Relaxed structures: Al0.6875Ga0.3125P0.25Sb0.75/GaAs0.5Sb0.5 on InP(001)

Each layer is strained to the substrate's lattice, and an alloy is one quasirandom cell.

A superlattice of the two layers (Al18As14Ga30P7Sb27), relaxed in r2SCAN:
96
Lattice="8.3226 0 0 0 8.3226 0 0 0 35.744" pbc="T T T"
Al 0.135 0.001 0.719
Al 0.134 4.169 0.721
Al 4.005 0.055 0.845
Al 4 4.107 0.84
P 2.023 4.178 2.204
P 2.024 8.314 2.2
Sb 6.279 8.298 2.21
Sb 6.272 4.192 2.253
Al 2.031 2.085 3.462
Ga 1.98 6.247 3.601
Al 6.261 2.055 3.768
Al 6.425 6.277 3.875
Sb 4.064 2.048 5.18
Sb 0.081 2.065 5.231
P 0.105 6.28 5.189
Sb 4.117 6.272 5.189
Ga 0.049 4.32 6.593
Ga 4.139 4.16 6.704
Al 0.159 8.175 6.713
Ga 3.997 8.317 6.825
Sb 2.061 4.177 8.24
Sb 6.276 4.192 8.226
P 2.045 8.295 8.21
Sb 6.253 8.293 8.239
Al 2.052 1.913 9.633
Al 2.075 6.399 9.651
Al 6.255 2.078 9.844
Ga 6.231 6.242 9.874
Sb 0.081 2.053 11.367
Sb 4.07 2.056 11.367
Sb 0.077 6.266 11.35
Sb 4.067 6.264 11.35
Al 0.187 4.167 12.945
Al 3.953 4.19 12.97
Al 0.162 8.314 12.994
Al 3.981 8.291 13.015
P 2.052 4.189 14.443
Sb 6.249 4.202 14.364
Sb 6.249 8.281 14.396
P 2.055 8.295 14.456
Al 2.072 2.085 15.696
Al 6.216 2.079 15.899
Ga 1.973 6.24 15.87
Al 6.413 6.246 16.041
Sb 0.036 2.075 17.364
Sb 4.099 2.07 17.42
Sb 4.148 6.247 17.413
P 0.053 6.254 17.399
Ga 8.296 4.282 18.802
Ga 0.032 8.213 18.857
Ga 4.221 4.166 18.974
Ga 4.128 8.309 19.02
As 6.304 4.178 20.302
As 6.286 8.3 20.295
Sb 2.044 4.181 20.422
As 2.033 8.301 20.37
Ga 6.295 2.068 21.706
Ga 6.315 6.246 21.701
Ga 2.04 1.963 21.851
Ga 1.986 6.361 21.865
As 4.204 2.027 23.147
As 8.286 2.043 23.213
As 8.267 6.28 23.225
Sb 4.197 6.264 23.27
Ga 8.311 4.158 24.547
Ga 4.166 4.006 24.631
Ga 8.224 0.006 24.656
Ga 4.275 0.124 24.74
Sb 2.061 0.042 26.195
As 6.278 0.053 26.172
Sb 2.05 4.113 26.182
Sb 6.267 4.125 26.179
Ga 6.242 6.364 27.588
Ga 6.345 1.974 27.713
Ga 2.09 6.238 27.721
Ga 1.963 2.078 27.845
Sb 8.276 6.272 29.239
Sb 4.204 2.048 29.255
As 8.265 2.037 29.257
Sb 4.217 6.283 29.254
Ga 8.195 4.048 30.675
Ga 8.304 0.102 30.796
Ga 4.323 4.161 30.782
Ga 4.177 0.011 30.901
Sb 2.064 4.131 32.126
As 2.047 0.053 32.204
As 6.275 0.036 32.273
As 6.293 4.128 32.267
Ga 6.357 6.248 33.62
Ga 1.968 6.324 33.55
Ga 2.087 2.024 33.696
Ga 6.245 2.077 33.738
Sb 4.119 6.249 35.037
As 0.046 2.079 35.103
As 0.049 6.254 35.075
As 4.118 2.073 35.151
